Sr2AuGa3 (P-6m2)

Sr2AuGa3 was built from Sr2PdGa3 (P-6m2; itself a constructed crystal) by replacing Pd by Au.

r2SCAN: meta-GGA DFT (our DFT code), gave the structure
PBEsol: plane-wave DFT (our DFT code), relaxed for itself

Computing times, on virtual CPUs of a shared AMD EPYC server
Method | k-points | One run
r2SCAN (our DFT code) | 10×10×4 | 54 s on 1 CPU
PBEsol (our DFT code) | 10×10×4 | 26 s on 1 CPU
MS2 (GPAW) | 10×10×4 | not given
MS-PBEl (VASP) | 10×10×4 | not given
HSE06 (our DFT code) | 8×8×3 | 40 s on 4 CPUs
One run is the wall time to compute the 6-atom cell from scratch, at fixed geometry with those k-points, plus any analysis of its bands, orbitals and charges, which differs between methods.

The plasma energy is the unscreened one, from the bands' slopes on the Fermi surface, which was sampled on a fine grid of its own, and not on the k-mesh. It is not the plasmon's energy, which is shifted by transitions between bands. Among metals that have been measured, Drude fits to optical data mostly come within 10% of such values for simple and noble metals. They are up to about 40% lower for transition metals and their compounds, and lower still for strongly correlated ones. The mean over directions is a root mean square. Spin-orbit coupling can matter with Au: in tests on metals with 5d elements, it lowered the plasma energy by 5% typically and 17% at most. The resistivity is only the part that phonons cause in a perfect, ordered crystal, by the Boltzmann equation with harmonic phonons and no thermal expansion. In tests, half of 74 compounds measured 1.1 to 2 times r2SCAN's value, or 1.2 to 2.1 times PBEsol's, in part from their defects. A quarter measured more, carbides often several times as much, and a few about a third less than was computed. Spin-orbit coupling is left out, and can matter with Au: in tests with Ta, W, Re, Ir and Pt, leaving it out put the resistivity 4 to 36% low. The mean over directions is the inverse of the mean conductivity, and is near a polycrystal's value.

The crystal is hexagonal (P-6m2). Its primitive cell in fractional coordinates:
a, b, c = 4.455, 4.455, 8.904 Å; α, β, γ = 90°, 90°, 120°
Ga 0.3333 0.6667 0.5
Ga 0.6667 0.3333 0
Ga 0.6667 0.3333 0.5
Sr 0 0 0.2421
Sr 0 0 0.7579
Au 0.3333 0.6667 0

Formation energy (eV/atom): r2SCAN gives −0.637, PBEsol gives −0.569
Volume per atom (Å³): r2SCAN gives 25.51, PBEsol gives 24.70
Resistivity from phonons at 300 K (mean over directions), in μΩ cm: r2SCAN gives 39.2, PBEsol gives 38.4
Drude plasma energy (mean over directions), in eV: r2SCAN gives 4.57, PBEsol gives 4.56

It has no band gap in r2SCAN. It has none in HSE06 either.

At 0 K, r2SCAN finds no imaginary vibration in a supercell of 192 atoms, though the machine-learned potential SevenNet-0 finds a vibration that is very soft or unstable.